Relaxed structures from a DFT study of an O vacancy holding one H in amorphous Ga-Zn oxide (Ga:Zn = 1:1)

They can include metastable forms and reference structures, such as a clean host or a free molecule. Learned potentials proposed many of the starting structures, and made any amorphous part.

A periodic cell (Ga36HO89Zn36, charge +1), relaxed in r2SCAN:
162
Lattice="12.5286 0 0 0 12.5286 0 0 0 12.5286" pbc="T T T"
O 8.811 10.013 0.029
Zn 9.15 4.531 0.086
Ga 11.965 6.25 0.067
Ga 2.589 7.363 0.216
O 2.356 2.552 0.283
O 4.355 0.513 0.485
O 7.409 1.085 0.514
O 3.299 5.443 0.54
O 1.635 9.007 0.502
O 9.904 2.768 0.589
Ga 11.757 2.974 0.6
O 4.236 8.451 0.649
O 5.582 3.865 1.018
O 12.425 4.729 1.094
O 11.387 7.706 1.095
O 11.953 10.551 1.224
Ga 6.907 6.383 1.438
Ga 7.762 9.691 1.516
O 7.93 7.859 1.611
Zn 6.261 2.276 1.746
Ga 0.257 8.907 1.676
Zn 9.031 1.458 1.787
O 8.436 5.317 1.763
O 12.357 1.919 1.983
Zn 9.723 7.255 2.006
Ga 4.278 4.744 2.07
O 1.749 6.995 2.1
Ga 4.263 9.581 2.067
O 6.054 10.165 2.137
Zn 11.996 12.31 2.13
Zn 1.763 2.33 2.225
O 10.064 0.031 2.412
Zn 4.084 0.223 2.429
Ga 1.164 5.292 2.39
O 5.445 6.275 2.546
O 3.253 11.028 2.474
O 2.548 4.124 2.721
O 5.923 0.727 2.936
O 7.883 2.571 3.002
O 8.62 9.984 3.113
Ga 8.583 4.276 3.359
O 2.993 1.455 3.48
O 0.675 9.112 3.507
O 5.118 3.797 3.618
O 10.367 4.211 3.623
Zn 6.364 11.287 3.641
Zn 11.237 2.499 3.716
O 3.944 8.658 3.744
Zn 1.784 10.783 3.699
Ga 9.443 11.487 3.737
O 0.628 12.293 3.678
O 10.298 7.454 3.835
Ga 5.391 7.508 3.913
Zn 2.048 7.711 3.933
O 0.472 5.484 4.128
Ga 6.97 1.471 4.348
Zn 8.711 8.456 4.444
Ga 3.897 2.692 4.513
Zn 11.534 8.894 4.523
H 10.315 1.413 4.603
Zn 11.079 5.8 4.608
O 6.79 8.351 4.646
O 7.891 12.277 4.566
O 0.407 2.57 4.66
O 7.667 5.23 4.665
O 10.575 10.549 4.835
Ga 5.886 4.838 4.956
Ga 0.976 0.88 5.059
Ga 1.187 4.155 5.188
O 4.772 6.319 5.19
O 5.393 11.251 5.332
O 5.218 1.654 5.418
O 2.969 3.914 5.496
Zn 4.209 9.734 5.527
O 2.572 10.854 5.572
Zn 4.039 0.038 5.665
O 7.738 2.371 5.808
O 2.251 7.588 5.906
Zn 9.52 1.677 6.098
O 2.448 1.087 6.217
O 11.925 7.931 6.208
Zn 8.583 5.803 6.426
O 8.961 7.837 6.435
Zn 7.233 11.731 6.412
O 10.493 5.42 6.457
Zn 10.773 11.338 6.529
O 0.031 12.412 6.504
O 5.585 4.062 6.566
Ga 3.824 6.962 6.65
Zn 6.865 8.156 6.574
Ga 6.253 2.341 6.987
O 0.841 4.388 6.99
O 4.73 8.54 7.015
Ga 1.449 11.235 6.97
O 9.33 12.478 7.093
O 10.855 2.535 7.201
Ga 0.961 8.097 7.159
Zn 2.876 4.098 7.421
Ga 11.546 4.216 7.356
O 6.907 6.347 7.414
Ga 10.523 7.964 7.405
O 7.147 9.976 7.386
O 6.508 0.597 7.62
O 0.635 9.852 7.788
Zn 11.882 1.137 7.933
O 10.343 9.863 7.922
O 3.832 5.718 8.027
Ga 2.382 1.379 8.11
Ga 5.704 5.059 8.169
O 3.779 2.545 8.251
O 2.286 12.077 8.387
Ga 8.591 9.908 8.519
Zn 5.455 9.414 8.589
O 6.316 3.227 8.778
O 1.332 7.38 8.761
Zn 9.468 0.326 9.003
O 0.844 1.973 8.955
O 5.035 11.239 9.007
O 8.886 5.277 9.074
O 11.021 7.347 9.087
O 11.696 4.493 9.209
Zn 11.814 10.472 9.17
Ga 6.532 12.293 9.24
Zn 7.688 6.821 9.256
O 11.426 12.39 9.409
Zn 8.184 3.537 9.482
O 8.13 11.398 9.615
Zn 2.413 6.162 9.688
O 8.34 8.546 9.715
Ga 4.859 2.286 9.802
Ga 10.477 5.752 9.81
Ga 3.44 11.69 9.758
O 9.089 1.91 9.907
O 6.034 5.774 9.873
Ga 0.449 3.476 10.02
Zn 0.152 7.973 10.197
O 3.432 0.973 10.327
O 1.998 4.366 10.363
O 5.717 8.725 10.385
O 6.118 1.021 10.544
Zn 12.501 0.696 10.767
O 12.067 9.719 10.929
O 4.578 3.624 11.039
O 3.422 7.11 11.011
Ga 5.219 7.063 10.954
O 2.969 10.479 10.962
Zn 7.543 9.774 11.074
O 12.237 2.54 11.414
O 7.735 3.803 11.489
Zn 8.41 1.887 11.626
O 0.848 6.775 11.616
O 10.469 5.652 11.673
Zn 4.559 9.744 11.708
Ga 6.061 4.437 11.794
Ga 2.961 4.052 11.919
Zn 1.227 10.506 11.905
O 6.143 10.904 11.897
O 1.214 12.477 12.007
Ga 2.787 0.913 12.09
Ga 6 0.131 12.247
O 6.237 6.238 12.291
Zn 10.702 9.916 12.405

A periodic cell (Ga36HO89Zn36, charge +1), relaxed in HSE06:
162
Lattice="12.5286 0 0 0 12.5286 0 0 0 12.5286" pbc="T T T"
O 8.81 10.019 0.035
Zn 9.15 4.538 0.091
Ga 11.973 6.247 0.074
Ga 2.591 7.366 0.225
O 2.362 2.548 0.271
O 4.358 0.51 0.47
O 7.406 1.083 0.504
O 3.3 5.438 0.54
O 1.628 9.004 0.505
O 9.905 2.763 0.586
Ga 11.758 2.978 0.6
O 4.227 8.462 0.654
O 5.565 3.848 1.018
O 12.432 4.728 1.097
O 11.4 7.696 1.106
O 11.943 10.552 1.228
Ga 6.909 6.389 1.432
Ga 7.771 9.685 1.521
O 7.942 7.855 1.591
Zn 6.271 2.269 1.744
Ga 0.251 8.917 1.671
Zn 9.023 1.447 1.786
O 8.417 5.308 1.763
O 12.356 1.926 1.978
Zn 9.732 7.271 2.014
Ga 4.28 4.747 2.065
O 1.764 6.986 2.104
Ga 4.277 9.578 2.074
O 6.065 10.158 2.134
Zn 11.986 12.308 2.146
Zn 1.768 2.332 2.214
O 10.058 0.029 2.428
Zn 4.085 0.225 2.408
Ga 1.172 5.291 2.393
O 5.451 6.277 2.541
O 3.274 11.022 2.489
O 2.553 4.124 2.709
O 5.923 0.724 2.941
O 7.882 2.565 3.006
O 8.62 9.982 3.115
Ga 8.571 4.272 3.356
O 3.005 1.458 3.463
O 0.677 9.115 3.498
O 5.117 3.809 3.618
O 10.351 4.21 3.612
Zn 6.36 11.297 3.632
Zn 11.24 2.51 3.717
O 3.962 8.653 3.745
Zn 1.792 10.791 3.7
Ga 9.435 11.483 3.746
O 0.631 12.296 3.685
O 10.301 7.457 3.842
Ga 5.396 7.496 3.916
Zn 2.059 7.727 3.927
O 0.471 5.461 4.122
Ga 6.97 1.467 4.35
Ga 3.9 2.695 4.492
Zn 8.721 8.464 4.46
Zn 11.545 8.893 4.531
H 10.303 1.412 4.599
Zn 11.077 5.788 4.599
O 6.801 8.323 4.644
O 7.888 12.275 4.569
O 0.402 2.561 4.668
O 7.662 5.212 4.67
O 10.562 10.54 4.839
Ga 5.883 4.833 4.963
Ga 0.959 0.875 5.072
Ga 1.184 4.142 5.189
O 4.775 6.317 5.193
O 5.386 11.254 5.322
O 5.211 1.66 5.41
O 2.963 3.9 5.48
Zn 4.207 9.737 5.529
O 2.57 10.855 5.578
Zn 4.034 0.046 5.657
O 7.725 2.365 5.811
O 2.256 7.599 5.911
Zn 9.512 1.681 6.116
O 2.431 1.075 6.223
O 11.93 7.947 6.227
Zn 8.59 5.805 6.419
O 8.97 7.837 6.45
Zn 7.199 11.725 6.408
O 10.499 5.408 6.451
Zn 10.761 11.334 6.529
O 0.027 12.407 6.51
O 5.577 4.062 6.57
Ga 3.826 6.968 6.647
Zn 6.865 8.148 6.572
Ga 6.244 2.341 6.982
O 0.843 4.374 6.985
O 4.734 8.539 7.013
Ga 1.453 11.245 6.973
O 9.34 12.485 7.104
O 10.861 2.54 7.203
Ga 0.969 8.109 7.165
Zn 2.899 4.099 7.399
Ga 11.551 4.215 7.356
O 6.913 6.341 7.416
Ga 10.528 7.972 7.417
O 7.147 9.97 7.383
O 6.491 0.599 7.615
O 0.645 9.862 7.789
Zn 11.884 1.14 7.935
O 10.337 9.864 7.933
O 3.836 5.723 8.015
Ga 2.378 1.379 8.113
Ga 5.705 5.065 8.168
O 3.768 2.543 8.254
O 2.292 12.081 8.385
Ga 8.585 9.907 8.515
Zn 5.453 9.414 8.594
O 6.306 3.229 8.77
O 1.331 7.389 8.761
Zn 9.467 0.318 9.017
O 0.847 1.975 8.962
O 5.034 11.238 9.003
O 8.891 5.272 9.095
O 11.016 7.341 9.093
O 11.705 4.497 9.206
Zn 11.817 10.484 9.168
Ga 6.525 12.296 9.233
Zn 7.692 6.812 9.261
O 11.426 12.399 9.415
Zn 8.168 3.535 9.491
O 8.116 11.396 9.603
Zn 2.406 6.174 9.7
O 8.327 8.551 9.709
Ga 4.856 2.292 9.797
Ga 10.483 5.744 9.816
Ga 3.445 11.694 9.753
O 9.068 1.904 9.906
O 6.03 5.778 9.868
Ga 0.453 3.48 10.02
Zn 0.145 7.97 10.2
O 3.434 0.972 10.32
O 1.991 4.373 10.375
O 5.711 8.713 10.386
O 6.104 1.02 10.53
Zn 12.508 0.71 10.768
O 12.069 9.726 10.923
O 4.579 3.624 11.037
O 3.425 7.107 11.024
Ga 5.217 7.055 10.953
O 2.978 10.484 10.952
Zn 7.549 9.787 11.072
O 12.236 2.551 11.415
O 7.729 3.81 11.5
Zn 8.438 1.91 11.643
O 0.844 6.781 11.622
O 10.481 5.649 11.678
Zn 4.563 9.739 11.7
Ga 6.054 4.427 11.809
Ga 2.964 4.052 11.918
Zn 1.24 10.5 11.892
O 6.14 10.912 11.885
O 1.227 12.476 11.991
Ga 2.793 0.914 12.077
Ga 6.001 0.135 12.229
O 6.227 6.227 12.293
Zn 10.704 9.938 12.394

A periodic cell (Ga36HO89Zn36, net moment 1 μB), relaxed in r2SCAN:
162
Lattice="12.5286 0 0 0 12.5286 0 0 0 12.5286" pbc="T T T"
Zn 9.092 4.619 0.124
O 2.337 2.614 0.219
Ga 11.904 6.336 0.155
Ga 2.567 7.378 0.195
O 4.332 0.535 0.453
O 7.311 1.206 0.465
O 9.833 2.819 0.596
Ga 11.682 3.051 0.618
O 3.24 5.525 0.561
O 1.69 9.009 0.577
O 4.267 8.431 0.717
O 5.41 3.821 1.019
O 12.357 4.786 1.149
O 11.369 7.869 1.106
O 12.066 10.612 1.074
Ga 6.867 6.468 1.422
O 7.918 7.921 1.45
Ga 7.779 9.786 1.453
O 8.168 5.196 1.724
Ga 0.295 8.962 1.728
Zn 8.909 1.489 1.787
Zn 6.163 2.286 1.786
Zn 11.794 12.392 1.843
O 12.312 1.91 1.939
Zn 1.742 2.377 2.134
Ga 4.217 4.8 2.099
Ga 4.257 9.583 2.123
O 9.815 12.444 2.067
Zn 9.718 7.873 2.155
O 6.089 10.158 2.202
O 1.62 7.029 2.253
Zn 4.082 0.178 2.401
Ga 1.084 5.308 2.495
O 3.198 11.015 2.532
O 5.429 6.317 2.566
O 2.498 4.153 2.701
O 5.909 0.69 2.934
O 8.97 9.867 2.874
O 7.799 2.568 3.021
O 2.963 1.452 3.311
Ga 8.484 4.297 3.325
O 10.273 4.216 3.533
O 5.039 3.818 3.616
O 0.656 9.248 3.552
Ga 9.712 11.451 3.642
Zn 11.145 2.526 3.684
Zn 6.362 11.313 3.678
O 4.003 8.68 3.795
O 11.735 12.048 3.783
O 10.336 7.482 3.921
Zn 1.799 10.915 3.88
Ga 5.466 7.542 3.951
Zn 2.078 7.841 3.978
O 0.345 5.189 4.187
Ga 7.012 1.405 4.344
Ga 3.887 2.572 4.426
H 10.089 1.509 4.515
O 7.987 12.21 4.471
Zn 11.012 5.758 4.573
Zn 11.596 8.896 4.634
O 0.28 2.271 4.671
O 7.617 5.201 4.691
O 6.902 8.367 4.655
Zn 8.851 8.669 4.678
Ga 0.418 0.436 4.808
Ga 5.834 4.827 4.95
O 10.18 10.241 5.068
Ga 1.08 3.848 5.211
O 4.773 6.339 5.188
O 5.252 1.668 5.364
O 5.486 11.226 5.407
O 2.857 3.599 5.51
Zn 4.208 9.802 5.571
O 2.415 10.481 5.676
O 7.737 2.307 5.84
O 2.207 7.522 5.907
Zn 9.535 1.657 6.104
Zn 4.485 0.079 6.289
O 11.932 7.916 6.298
O 10.448 5.335 6.416
Zn 8.578 5.81 6.419
Zn 7.427 11.698 6.379
O 5.505 4.055 6.558
Ga 3.793 6.965 6.633
O 8.97 7.82 6.599
Zn 6.854 8.149 6.588
Zn 10.746 11.254 6.592
O 12.459 12.369 6.565
O 2.695 0.498 6.785
Ga 6.25 2.377 6.963
O 0.786 4.231 6.995
O 4.736 8.516 7.023
Ga 1.585 11.412 7.058
O 9.253 12.444 7.093
Ga 1.005 8.232 7.158
O 10.802 2.505 7.26
Zn 2.821 4.024 7.397
Ga 11.492 4.195 7.378
O 6.885 6.319 7.373
O 7.127 9.971 7.412
O 6.265 0.544 7.524
Ga 10.556 8.015 7.512
O 0.604 9.955 7.713
Zn 11.917 1.158 7.963
O 3.771 5.687 7.983
O 10.345 9.886 8.046
Ga 5.66 5.075 8.143
O 3.731 2.58 8.329
Ga 2.421 1.262 8.503
Ga 8.572 9.895 8.544
Zn 5.426 9.392 8.603
O 6.33 3.244 8.746
O 1.388 7.498 8.769
O 4.859 11.217 8.946
O 1.819 11.956 8.894
Zn 9.428 0.319 9.025
O 0.81 2.003 9.063
O 8.889 5.306 9.094
O 11.667 4.528 9.219
Zn 7.665 6.824 9.214
O 11.05 7.365 9.174
Zn 11.969 10.581 9.175
Ga 6.403 12.251 9.168
O 11.352 12.441 9.445
Zn 8.177 3.574 9.488
Zn 2.443 6.194 9.608
O 8.017 11.415 9.578
O 8.307 8.532 9.73
Ga 4.882 2.348 9.789
O 5.994 5.849 9.807
O 9.025 1.919 9.897
Ga 10.464 5.782 9.865
Ga 3.318 11.586 9.865
Ga 0.419 3.542 10.066
Zn 0.189 7.999 10.223
O 3.395 0.971 10.296
O 1.967 4.447 10.371
O 5.686 8.774 10.42
O 6.045 0.993 10.47
Zn 12.476 0.758 10.77
Ga 5.196 7.082 10.936
O 12.132 9.756 10.916
O 4.567 3.689 11.014
O 3.397 7.144 10.99
Zn 7.537 9.786 11.065
O 3.024 10.586 11.279
O 12.17 2.616 11.442
O 7.702 3.857 11.477
Zn 8.459 1.969 11.658
O 10.444 5.695 11.724
O 0.807 6.82 11.696
Zn 4.623 9.753 11.835
Ga 2.952 4.134 11.911
Ga 6.031 4.419 11.882
Zn 1.173 10.567 12.04
O 6.191 10.93 11.978
O 1.159 0.037 12.064
Ga 2.758 0.946 12.085
Ga 5.981 0.176 12.209
O 6.149 6.232 12.291
Zn 10.73 9.917 12.338
O 8.845 10.058 12.478

A periodic cell (Ga36HO89Zn36, net moment 1 μB), relaxed in HSE06:
162
Lattice="12.5286 0 0 0 12.5286 0 0 0 12.5286" pbc="T T T"
Zn 9.095 4.619 0.125
O 2.341 2.616 0.204
Ga 11.912 6.332 0.164
Ga 2.569 7.381 0.195
O 4.327 0.538 0.44
O 7.299 1.21 0.452
O 9.836 2.813 0.591
Ga 11.683 3.051 0.616
O 3.242 5.528 0.56
O 1.687 9.003 0.581
O 4.264 8.444 0.714
O 5.404 3.821 1.02
O 11.38 7.859 1.119
O 12.064 10.61 1.077
O 12.36 4.783 1.153
Ga 6.87 6.463 1.42
O 7.928 7.905 1.47
Ga 7.799 9.765 1.472
O 8.158 5.184 1.722
Ga 0.296 8.964 1.728
Zn 8.892 1.476 1.776
Zn 6.169 2.287 1.783
O 12.31 1.912 1.933
Zn 11.767 12.386 1.854
Zn 1.747 2.382 2.12
Ga 4.218 4.805 2.095
Ga 4.284 9.578 2.126
O 9.791 12.431 2.06
Zn 9.734 7.867 2.169
O 6.111 10.161 2.194
O 1.622 7.022 2.265
Zn 4.079 0.185 2.384
Ga 1.088 5.307 2.499
O 3.232 11.006 2.539
O 5.433 6.32 2.562
O 2.501 4.157 2.687
O 5.907 0.694 2.939
O 8.988 9.857 2.881
O 7.797 2.564 3.022
O 2.97 1.46 3.295
Ga 8.476 4.292 3.322
O 10.261 4.217 3.526
O 0.658 9.252 3.549
O 5.035 3.829 3.616
Ga 9.707 11.452 3.647
Zn 11.146 2.536 3.684
Zn 6.361 11.326 3.673
O 4.023 8.675 3.792
O 11.683 12.066 3.795
O 10.344 7.475 3.935
Zn 1.83 10.904 3.88
Ga 5.475 7.531 3.954
Zn 2.086 7.85 3.978
O 0.345 5.165 4.183
Ga 7.012 1.406 4.344
Ga 3.887 2.575 4.41
H 10.065 1.514 4.505
O 7.987 12.214 4.471
Zn 11.015 5.743 4.574
Zn 11.6 8.892 4.644
O 0.272 2.26 4.676
O 7.611 5.185 4.692
O 6.913 8.345 4.654
Zn 8.863 8.664 4.691
Ga 0.381 0.43 4.811
Ga 5.831 4.822 4.953
O 10.179 10.237 5.071
Ga 1.075 3.832 5.213
O 4.778 6.338 5.19
O 5.249 1.678 5.357
O 5.487 11.231 5.403
O 2.851 3.591 5.493
Zn 4.22 9.799 5.572
O 2.433 10.496 5.682
O 7.726 2.302 5.843
O 2.213 7.535 5.915
Zn 9.525 1.661 6.118
Zn 4.485 0.09 6.281
O 11.936 7.929 6.319
O 10.45 5.317 6.416
Zn 8.583 5.811 6.414
Zn 7.418 11.704 6.383
O 5.5 4.057 6.56
Ga 3.797 6.971 6.629
O 8.978 7.816 6.615
Zn 6.858 8.145 6.586
Zn 10.729 11.25 6.597
O 12.457 12.36 6.565
O 2.696 0.501 6.793
Ga 6.243 2.379 6.959
O 0.786 4.216 6.99
O 4.744 8.511 7.023
Ga 1.589 11.418 7.054
O 9.246 12.445 7.099
Ga 1.01 8.237 7.168
O 10.813 2.5 7.258
Zn 2.841 4.024 7.373
Ga 11.497 4.189 7.379
O 6.892 6.315 7.379
O 7.129 9.967 7.41
O 6.253 0.552 7.526
Ga 10.559 8.022 7.526
O 0.62 9.96 7.718
Zn 11.927 1.156 7.964
O 3.775 5.692 7.971
Ga 5.662 5.082 8.141
O 10.338 9.887 8.056
O 3.721 2.585 8.338
Ga 2.421 1.262 8.504
Ga 8.565 9.894 8.545
Zn 5.426 9.4 8.603
O 6.321 3.251 8.738
O 1.386 7.499 8.773
O 4.853 11.221 8.946
O 1.82 11.961 8.886
Zn 9.425 0.312 9.036
O 0.815 2.005 9.071
O 8.896 5.303 9.116
O 11.673 4.527 9.217
Zn 7.672 6.816 9.221
O 11.046 7.36 9.181
Zn 11.975 10.589 9.175
Ga 6.39 12.256 9.167
O 11.352 12.447 9.446
Zn 8.162 3.574 9.494
Zn 2.451 6.201 9.608
O 8.002 11.416 9.567
O 8.294 8.54 9.729
Ga 4.88 2.36 9.784
O 5.988 5.854 9.804
O 9.002 1.913 9.894
Ga 10.472 5.776 9.871
Ga 3.312 11.588 9.858
Ga 0.424 3.546 10.065
Zn 0.187 7.995 10.229
O 3.394 0.966 10.288
O 1.962 4.457 10.38
O 5.681 8.765 10.415
O 6.031 1.002 10.457
Zn 12.484 0.772 10.764
Ga 5.198 7.08 10.938
O 12.13 9.758 10.913
O 4.569 3.69 11.018
O 3.403 7.139 10.997
Zn 7.534 9.802 11.067
O 3.016 10.577 11.257
O 12.172 2.628 11.442
O 7.696 3.864 11.484
Zn 8.469 1.987 11.664
O 10.457 5.693 11.729
O 0.807 6.824 11.708
Zn 4.617 9.753 11.819
Ga 2.953 4.14 11.91
Ga 6.027 4.419 11.891
O 6.173 10.948 11.943
O 1.169 0.039 12.049
Zn 1.176 10.563 12.037
Ga 2.759 0.951 12.071
Ga 5.972 0.186 12.192
O 6.151 6.231 12.291
Zn 10.731 9.923 12.337
O 8.839 10.043 12.487

A periodic cell (Ga36HO89Zn36, charge -1), relaxed in r2SCAN:
162
Lattice="12.5286 0 0 0 12.5286 0 0 0 12.5286" pbc="T T T"
Ga 11.91 6.191 0.007
O 8.808 9.931 0.04
Zn 9.121 4.483 0.109
O 2.405 2.529 0.179
O 4.314 0.388 0.408
O 7.342 0.978 0.43
O 1.536 8.706 0.39
Ga 11.853 2.926 0.543
Ga 2.818 7.316 0.451
O 9.989 2.749 0.57
O 3.296 5.373 0.61
O 4.309 8.454 0.765
O 12.515 4.706 1.035
O 5.443 3.626 1.08
O 11.438 7.587 1.133
O 12.022 10.482 1.067
Ga 6.865 6.426 1.42
O 0.071 1.695 1.646
O 8.024 5.02 1.613
Ga 7.864 9.6 1.588
Zn 6.501 2.159 1.719
Ga 0.241 8.837 1.667
O 8.06 7.757 1.754
Zn 12.038 12.304 1.884
Ga 4.266 4.626 2.142
Ga 4.357 9.642 2.145
O 6.135 10.173 2.075
Zn 1.832 2.225 2.183
O 1.915 6.926 2.248
Zn 9.886 7.022 2.24
O 10.131 0.101 2.389
Zn 4.206 0.201 2.386
Ga 1.197 5.257 2.408
O 3.258 11.038 2.434
Zn 9.791 1.986 2.47
O 5.406 6.251 2.539
O 2.516 4.038 2.765
O 6.016 0.644 2.971
O 7.885 2.613 3.098
O 8.53 10.167 3.197
Ga 8.538 4.39 3.307
O 10.147 5.327 3.275
O 3.072 1.384 3.382
O 0.757 9.18 3.43
Zn 11.222 3.557 3.58
Zn 6.536 11.286 3.635
O 0.39 12.194 3.627
O 5.055 3.769 3.686
Zn 1.843 10.991 3.749
O 4.044 8.693 3.771
Ga 9.521 11.624 3.752
Ga 5.423 7.461 3.93
O 10.451 7.916 3.866
Zn 2.16 7.879 3.953
O 0.299 5.216 4.067
Ga 7.023 1.488 4.378
Ga 3.916 2.524 4.512
Zn 8.759 8.589 4.471
O 0.169 2.567 4.563
O 6.843 8.303 4.625
Zn 11.706 9.229 4.555
O 7.599 5.226 4.679
O 8.019 12.386 4.657
Ga 12.242 0.813 4.842
Zn 11.199 6.298 4.782
H 10.601 0.895 4.969
Ga 5.838 4.81 4.976
O 10.541 10.681 4.952
Ga 1.169 3.972 5.185
O 4.723 6.293 5.179
O 5.329 1.659 5.422
O 5.591 11.175 5.363
Zn 4.239 9.819 5.529
O 2.462 10.556 5.545
O 2.888 3.565 5.594
O 7.816 2.366 5.901
O 2.214 7.53 5.877
O 11.931 7.898 6.151
Zn 4.612 0.013 6.304
Zn 9.502 1.588 6.274
O 10.467 5.364 6.36
Zn 8.575 5.799 6.364
O 8.973 7.838 6.409
O 12.524 0.002 6.529
Zn 7.431 11.668 6.45
O 5.569 4.036 6.584
Ga 3.787 6.961 6.647
Zn 6.869 8.152 6.557
Zn 10.822 11.303 6.716
O 2.847 0.47 6.822
O 0.818 4.418 6.947
Ga 1.605 11.503 6.886
Ga 6.323 2.36 7.015
O 4.735 8.52 6.974
Ga 0.99 8.272 7.071
O 10.868 2.537 7.204
O 9.263 12.397 7.23
Ga 11.532 4.236 7.32
O 6.934 6.344 7.379
Ga 10.521 8.024 7.369
O 0.49 10.037 7.424
Zn 2.823 4.075 7.49
O 7.152 9.926 7.453
O 6.319 0.501 7.563
Zn 11.937 1.207 8.011
O 3.83 5.706 7.979
O 10.342 9.839 8.005
Ga 5.688 5.087 8.125
O 3.766 2.599 8.367
Ga 2.494 1.233 8.497
Zn 5.406 9.32 8.595
Ga 8.597 9.863 8.593
O 1.367 7.679 8.735
O 6.4 3.21 8.756
O 1.74 11.868 8.804
O 0.9 2.045 8.947
O 4.816 11.155 8.861
O 10.933 7.291 9.003
Zn 9.423 0.27 9.146
O 8.89 5.209 9.1
Zn 12.177 10.667 9.088
O 11.705 4.5 9.167
Zn 7.718 6.771 9.247
Ga 6.366 12.153 9.207
O 11.395 12.441 9.426
Zn 8.206 3.475 9.597
O 8.023 11.362 9.625
Ga 4.96 2.355 9.766
Ga 10.479 5.713 9.832
O 6.053 5.783 9.796
O 8.318 8.503 9.787
Ga 3.25 11.478 9.779
Zn 2.055 6.337 9.901
O 9.126 1.863 10.041
Ga 0.485 3.532 9.997
Zn 12.447 8.074 10.048
O 3.372 0.837 10.243
O 2.038 4.411 10.339
O 6.024 0.961 10.428
O 5.633 8.626 10.372
Zn 12.507 0.7 10.787
O 12.04 9.807 10.837
Ga 5.147 6.934 10.883
O 4.64 3.649 11.031
O 3.36 7.042 11.144
Zn 7.507 9.74 11.101
O 2.947 10.331 11.083
O 0.432 6.582 11.153
O 12.237 2.561 11.326
O 7.703 3.699 11.537
O 10.352 5.625 11.689
Zn 4.579 9.656 11.743
O 6.07 10.905 11.684
Zn 8.627 1.817 11.855
Ga 3.01 4.043 11.88
Ga 6.077 4.31 12.004
Zn 1.183 10.392 11.955
O 1.207 12.395 11.976
Ga 2.762 0.854 12.051
Ga 5.967 0.12 12.152
O 6.131 6.17 12.296
Zn 10.683 9.917 12.302
